Relaxed surfaces of MnGa2O4 (Fd-3m)

Miller indices refer to the conventional cell with roughly a = 8.5 Å. A slab's termination, or an adsorbate's site, needn't be the most stable one. Unless it was free, the lattice is the bulk crystal's, which may come from another functional.

A (100) slab with CO added as an adsorbate (1 C, 16 Ga, 8 Mn and 33 O atoms), relaxed in r2SCAN with the first 29 atoms held:
58
Lattice="8.4349 0 0 0 8.4349 0 0 0 22.7149" pbc="T T F"
Mn 8.143 0.325 6.48
O 2.04 0.197 6.789
O 3.99 1.867 6.805
O 6.535 4.428 6.809
O 8.236 6.334 6.802
Ga 4.05 0.003 7.037
O 0.106 2.21 6.978
O 1.883 4.077 7.019
Ga 8.412 4.335 7.038
O 4.352 6.557 7.006
O 6.264 8.315 6.979
Ga 2.12 2.146 7.053
Ga 6.294 6.3 7.051
Mn 5.273 3.144 7.75
Mn 1.121 7.279 8.012
Ga 6.305 0.048 8.998
O 1.948 2.241 8.985
O 0.103 4.11 8.969
Ga 2.118 4.212 9.003
Ga 4.207 6.296 8.995
O 6.172 6.483 8.988
O 4.317 8.318 8.963
O 8.314 0.135 9.08
O 6.428 2.018 9.115
Ga 8.403 2.142 9.068
O 4.107 4.313 9.093
O 2.25 6.176 9.178
Mn 3.124 1.046 10.084
Mn 7.341 5.272 10.078
O 6.447 0.125 11.012
O 2.213 4.303 11.042
O 8.315 1.995 11.071
Ga 4.189 4.192 11.092
O 4.102 6.191 11.051
Ga 8.413 0.014 11.173
Ga 6.328 2.097 11.164
O 4.321 2.218 11.194
O 6.17 4.077 11.18
Ga 2.103 6.275 11.156
O 0.112 6.436 11.195
O 1.958 8.274 11.178
Mn 5.3 7.421 12.196
Mn 1.057 3.171 12.388
Ga 2.089 0.04 13.104
Ga 4.192 2.001 13.119
Ga 6.359 4.193 13.101
Ga 8.299 6.309 13.119
O 6.091 2.274 13.16
O 4.313 4.146 13.164
O 2.059 6.423 13.168
O 0.166 8.195 13.168
O 4.02 0.032 13.366
O 2.317 1.917 13.36
O 8.238 4.439 13.358
O 6.338 6.13 13.371
Mn 3.802 5.888 13.884
C 4.63 6.702 15.669
O 5.186 7.235 16.492

A (100) slab (16 Ga, 8 Mn and 32 O atoms), relaxed in r2SCAN with the first 29 atoms held:
56
Lattice="8.4349 0 0 0 8.4349 0 0 0 22.7149" pbc="T T F"
Mn 8.143 0.325 6.48
O 2.04 0.197 6.789
O 3.99 1.867 6.805
O 6.535 4.428 6.809
O 8.236 6.334 6.802
Ga 4.05 0.003 7.037
O 0.106 2.21 6.978
O 1.883 4.077 7.019
Ga 8.412 4.335 7.038
O 4.352 6.557 7.006
O 6.264 8.315 6.979
Ga 2.12 2.146 7.053
Ga 6.294 6.3 7.051
Mn 5.273 3.144 7.75
Mn 1.121 7.279 8.012
Ga 6.305 0.048 8.998
O 1.948 2.241 8.985
O 0.103 4.11 8.969
Ga 2.118 4.212 9.003
Ga 4.207 6.296 8.995
O 6.172 6.483 8.988
O 4.317 8.318 8.963
O 8.314 0.135 9.08
O 6.428 2.018 9.115
Ga 8.403 2.142 9.068
O 4.107 4.313 9.093
O 2.25 6.176 9.178
Mn 3.124 1.046 10.084
Mn 7.341 5.272 10.078
O 6.468 0.142 10.985
O 8.326 2.005 11.069
Ga 4.185 4.174 11.093
O 2.21 4.3 11.05
O 4.098 6.183 11.085
Ga 8.425 0.022 11.169
Ga 6.336 2.106 11.161
O 4.32 2.208 11.193
O 6.164 4.078 11.179
Ga 2.089 6.27 11.166
O 0.1 6.432 11.202
O 1.954 8.27 11.176
Mn 5.34 7.478 12.153
Mn 1.053 3.172 12.414
Ga 2.08 0.019 13.113
Ga 4.192 1.99 13.125
O 6.103 2.241 13.142
Ga 6.34 4.169 13.111
Ga 8.266 6.316 13.127
O 4.321 4.099 13.189
O 2.052 6.442 13.187
O 0.136 8.196 13.159
O 2.315 1.892 13.356
O 8.208 4.453 13.363
O 6.254 6.119 13.373
O 4.021 8.427 13.358
Mn 3.93 5.987 13.676

A (100) slab (16 Ga, 8 Mn and 32 O atoms), relaxed in HSE06+D4 with the first 29 atoms held:
56
Lattice="8.4349 0 0 0 8.4349 0 0 0 22.7149" pbc="T T F"
Mn 8.143 0.325 6.48
O 2.04 0.197 6.789
O 3.99 1.867 6.805
O 6.535 4.428 6.809
O 8.236 6.334 6.802
Ga 4.05 0.003 7.037
O 0.106 2.21 6.978
O 1.883 4.077 7.019
Ga 8.412 4.335 7.038
O 4.352 6.557 7.006
O 6.264 8.315 6.979
Ga 2.12 2.146 7.053
Ga 6.294 6.3 7.051
Mn 5.273 3.144 7.75
Mn 1.121 7.279 8.012
Ga 6.305 0.048 8.998
O 1.948 2.241 8.985
O 0.103 4.11 8.969
Ga 2.118 4.212 9.003
Ga 4.207 6.296 8.995
O 6.172 6.483 8.988
O 4.317 8.318 8.963
O 8.314 0.135 9.08
O 6.428 2.018 9.115
Ga 8.403 2.142 9.068
O 4.107 4.313 9.093
O 2.25 6.176 9.178
Mn 3.124 1.046 10.084
Mn 7.341 5.272 10.078
O 6.478 0.153 10.96
O 2.213 4.302 11.028
Ga 8.427 0.024 11.139
O 8.324 2.003 11.05
Ga 6.337 2.109 11.134
Ga 4.184 4.173 11.074
O 4.092 6.178 11.075
Ga 2.084 6.268 11.142
O 1.948 8.264 11.146
O 4.327 2.21 11.168
O 6.159 4.071 11.15
O 0.102 6.442 11.17
Mn 5.354 7.485 12.11
Mn 1.057 3.172 12.385
Ga 2.074 0.013 13.069
Ga 4.194 1.974 13.082
O 6.093 2.243 13.108
O 4.323 4.1 13.147
Ga 6.335 4.172 13.068
Ga 8.261 6.315 13.082
O 2.029 6.437 13.145
O 0.134 8.191 13.119
O 2.325 1.879 13.313
O 8.2 4.456 13.317
O 6.26 6.115 13.324
O 4.009 8.408 13.316
Mn 3.906 5.981 13.631

A (100) slab with CO added as an adsorbate (1 C, 16 Ga, 8 Mn and 33 O atoms), relaxed in HSE06+D4 with the first 29 atoms held:
58
Lattice="8.4349 0 0 0 8.4349 0 0 0 22.7149" pbc="T T F"
Mn 8.143 0.325 6.48
O 2.04 0.197 6.789
O 3.99 1.867 6.805
O 6.535 4.428 6.809
O 8.236 6.334 6.802
Ga 4.05 0.003 7.037
O 0.106 2.21 6.978
O 1.883 4.077 7.019
Ga 8.412 4.335 7.038
O 4.352 6.557 7.006
O 6.264 8.315 6.979
Ga 2.12 2.146 7.053
Ga 6.294 6.3 7.051
Mn 5.273 3.144 7.75
Mn 1.121 7.279 8.012
Ga 6.305 0.048 8.998
O 1.948 2.241 8.985
O 0.103 4.11 8.969
Ga 2.118 4.212 9.003
Ga 4.207 6.296 8.995
O 6.172 6.483 8.988
O 4.317 8.318 8.963
O 8.314 0.135 9.08
O 6.428 2.018 9.115
Ga 8.403 2.142 9.068
O 4.107 4.313 9.093
O 2.25 6.176 9.178
Mn 3.124 1.046 10.084
Mn 7.341 5.272 10.078
O 6.46 0.137 10.978
O 8.316 1.995 11.048
O 2.217 4.305 11.026
Ga 8.416 0.018 11.142
Ga 6.332 2.1 11.137
Ga 4.189 4.184 11.07
O 4.093 6.181 11.057
Ga 2.095 6.273 11.135
O 1.951 8.267 11.149
O 4.327 2.219 11.166
O 6.162 4.072 11.152
O 0.112 6.443 11.164
Mn 5.324 7.444 12.147
Mn 1.055 3.169 12.362
Ga 2.079 0.037 13.061
Ga 4.194 1.993 13.077
O 6.095 2.261 13.116
O 4.325 4.108 13.142
Ga 6.357 4.184 13.062
Ga 8.292 6.311 13.075
O 2.021 6.433 13.141
O 0.153 8.198 13.123
O 4.009 0.022 13.322
O 2.322 1.904 13.318
O 8.226 4.444 13.317
O 6.329 6.12 13.328
Mn 3.795 5.88 13.784
C 4.753 6.887 15.532
O 5.352 7.504 16.247
